Relaxed structures from a DFT study of Se on Ge's site in Ge (Fd-3m); at the measured lattice

They can include metastable forms, forms that only their symmetry keeps from distorting, and reference structures, such as a clean host or a free molecule. Many lattices were held, and may come from another functional. Learned potentials proposed many of the starting structures, and made any amorphous part.

A supercell with the defect (215 Ge and 1 Se atoms, charge +2), relaxed in r2SCAN:
216
Lattice="-16.9712 0.0001 0 -0.0001 16.9732 0 0 0 -16.9735" pbc="T T T"
Ge -16.262 0.715 -16.263
Ge -10.61 0.704 -16.263
Ge -4.955 0.709 -16.265
Ge -13.434 3.531 -16.265
Ge -7.781 3.534 -16.262
Ge -2.127 3.525 -16.261
Ge -16.265 6.337 -16.264
Ge -10.605 6.36 -16.265
Ge -4.957 6.358 -16.251
Ge -13.409 9.192 -16.264
Ge -7.789 9.188 -16.26
Ge -10.599 12.025 -16.263
Ge -4.978 12.022 -16.264
Ge -13.432 14.855 -16.251
Ge -7.783 14.853 -16.265
Ge -2.124 14.879 -16.264
Ge -2.208 9.107 -16.18
Ge -16.18 12.107 -16.187
Ge -12.018 2.122 -14.851
Ge -6.367 2.121 -14.85
Ge -9.193 4.947 -14.85
Ge -12.012 13.438 -14.852
Ge -14.849 16.275 -14.852
Ge -9.193 16.269 -14.851
Ge -0.707 2.121 -14.848
Ge -14.841 4.941 -14.843
Ge -3.538 4.941 -14.85
Ge -12.01 7.771 -14.843
Ge -6.374 7.777 -14.85
Ge -0.669 7.758 -14.829
Ge -14.831 10.57 -14.833
Ge -9.193 10.609 -14.848
Ge -3.558 10.646 -14.83
Ge -6.374 13.446 -14.843
Ge -0.747 13.456 -14.832
Ge -3.545 16.277 -14.843
Ge -13.433 0.709 -13.433
Ge -7.782 0.707 -13.434
Ge -2.123 0.709 -13.432
Ge -16.265 3.531 -13.433
Ge -10.607 3.533 -13.434
Ge -4.957 3.53 -13.431
Ge -13.433 6.36 -13.432
Ge -7.784 6.358 -13.431
Ge -2.137 6.357 -13.43
Ge -16.264 9.192 -13.409
Ge -10.605 9.192 -13.432
Ge -4.957 9.178 -13.43
Ge -13.432 12.036 -13.433
Ge -7.784 12.022 -13.433
Ge -2.124 12.022 -13.409
Ge -16.251 14.855 -13.433
Ge -10.605 14.854 -13.433
Ge -4.955 14.855 -13.432
Ge -14.848 2.122 -12.021
Ge -9.193 2.122 -12.022
Ge -3.537 2.121 -12.02
Ge -12.018 4.947 -12.02
Ge -6.367 4.948 -12.02
Ge -0.702 4.949 -12.021
Ge -14.841 7.771 -12.013
Ge -9.193 7.778 -12.02
Ge -3.538 7.777 -12.013
Ge -12.021 10.604 -12.023
Ge -6.366 10.613 -12.021
Ge -0.708 10.607 -12.003
Ge -14.848 13.438 -12.016
Ge -9.193 13.439 -12.021
Ge -3.545 13.446 -12.013
Ge -12.019 16.269 -12.022
Ge -6.367 16.27 -12.02
Ge -0.711 16.266 -12.023
Ge -16.264 0.706 -10.609
Ge -10.607 0.707 -10.606
Ge -4.954 0.707 -10.605
Ge -13.435 3.534 -10.606
Ge -7.782 3.533 -10.605
Ge -2.126 3.534 -10.606
Ge -16.265 6.361 -10.603
Ge -10.607 6.361 -10.605
Ge -4.957 6.358 -10.603
Ge -13.434 9.193 -10.604
Ge -7.781 9.189 -10.606
Ge -2.127 9.188 -10.598
Ge -16.262 12.025 -10.6
Ge -10.609 12.023 -10.61
Ge -4.954 12.022 -10.603
Ge -13.432 14.855 -10.606
Ge -7.781 14.852 -10.606
Ge -2.123 14.854 -10.604
Ge -12.018 2.123 -9.195
Ge -6.365 2.122 -9.194
Ge -0.706 2.121 -9.194
Ge -14.848 4.949 -9.194
Ge -9.192 4.95 -9.194
Ge -3.537 4.947 -9.194
Ge -12.018 7.779 -9.194
Ge -6.367 7.778 -9.194
Ge -0.707 7.775 -9.194
Ge -14.845 10.61 -9.195
Ge -9.193 10.61 -9.194
Ge -3.54 10.609 -9.194
Ge -12.016 13.441 -9.197
Ge -6.366 13.439 -9.194
Ge -0.706 13.442 -9.195
Ge -14.846 16.271 -9.197
Ge -9.191 16.269 -9.195
Ge -3.536 16.269 -9.194
Ge -13.434 0.709 -7.782
Ge -7.78 0.707 -7.78
Ge -2.125 0.705 -7.777
Ge -16.264 3.537 -7.778
Ge -10.607 3.534 -7.78
Ge -4.954 3.533 -7.779
Ge -13.433 6.36 -7.781
Ge -7.782 6.361 -7.779
Ge -2.123 6.36 -7.782
Ge -16.262 9.19 -7.788
Ge -10.61 9.19 -7.777
Ge -4.955 9.192 -7.782
Ge -13.431 12.023 -7.785
Ge -7.778 12.023 -7.778
Ge -2.125 12.025 -7.787
Ge -16.264 14.856 -7.785
Ge -10.605 14.853 -7.782
Ge -4.955 14.854 -7.781
Ge -14.846 2.125 -6.37
Ge -9.191 2.123 -6.368
Ge -3.536 2.122 -6.368
Ge -6.367 4.948 -6.368
Ge -12.018 4.95 -6.368
Ge -0.711 4.951 -6.365
Ge -14.849 7.78 -6.374
Ge -9.192 7.779 -6.368
Ge -3.545 7.771 -6.376
Ge -12.02 10.616 -6.366
Ge -6.364 10.604 -6.365
Ge -0.706 10.609 -6.384
Ge -14.838 13.449 -6.379
Ge -9.189 13.441 -6.37
Ge -3.536 13.438 -6.374
Ge -12.015 16.273 -6.372
Ge -6.365 16.269 -6.368
Ge -0.7 16.267 -6.367
Ge -16.264 0.713 -4.955
Ge -10.605 0.709 -4.952
Ge -4.954 0.709 -4.953
Ge -13.432 3.534 -4.954
Ge -7.781 3.534 -4.951
Ge -2.123 3.531 -4.953
Ge -16.251 6.361 -4.954
Ge -10.605 6.361 -4.953
Ge -4.955 6.36 -4.954
Ge -13.432 9.179 -4.954
Ge -7.783 9.193 -4.953
Ge -2.124 9.192 -4.978
Ge -16.261 12.026 -4.981
Ge -10.602 12.023 -4.955
Ge -4.955 12.036 -4.955
Ge -13.43 14.858 -4.957
Ge -7.781 14.855 -4.954
Ge -2.137 14.855 -4.954
Ge -0.747 7.761 -3.555
Ge -3.556 10.569 -3.556
Ge -14.828 10.653 -3.559
Ge -0.663 13.459 -3.558
Ge -12.016 2.125 -3.539
Ge -6.366 2.122 -3.538
Ge -0.706 2.123 -3.541
Ge -14.849 4.944 -3.537
Ge -9.193 4.949 -3.538
Ge -3.544 4.941 -3.545
Ge -12.012 7.78 -3.537
Ge -6.374 7.771 -3.545
Ge -9.192 10.61 -3.541
Ge -12.008 13.449 -3.548
Ge -6.371 13.438 -3.537
Ge -14.837 16.28 -3.548
Ge -9.189 16.271 -3.539
Ge -3.535 16.275 -3.537
Ge -16.179 9.115 -2.207
Ge -2.203 12.109 -2.207
Ge -13.431 0.713 -2.122
Ge -7.777 0.706 -2.122
Ge -2.125 0.715 -2.124
Ge -16.262 3.528 -2.124
Ge -10.609 3.537 -2.122
Ge -4.954 3.531 -2.121
Ge -2.124 6.337 -2.12
Ge -13.432 6.361 -2.135
Ge -7.784 6.361 -2.12
Ge -10.599 9.19 -2.124
Ge -4.978 9.192 -2.121
Ge -13.405 12.026 -2.125
Ge -7.787 12.025 -2.124
Ge -16.26 14.882 -2.125
Ge -10.602 14.856 -2.122
Ge -4.955 14.856 -2.135
Ge -14.828 13.459 -0.752
Ge -14.845 2.123 -0.708
Ge -9.193 2.122 -0.709
Ge -3.54 2.121 -0.708
Ge -6.366 4.949 -0.712
Ge -0.708 4.931 -0.706
Ge -12.021 4.951 -0.703
Ge -14.831 7.761 -0.668
Ge -9.193 7.775 -0.707
Ge -3.558 7.758 -0.745
Ge -12.003 10.609 -0.708
Ge -6.384 10.607 -0.707
Se -0.713 10.602 -0.702
Ge -9.192 13.442 -0.708
Ge -3.556 13.457 -0.668
Ge -12.02 16.267 -0.715
Ge -6.364 16.266 -0.703
Ge -0.706 16.285 -0.708
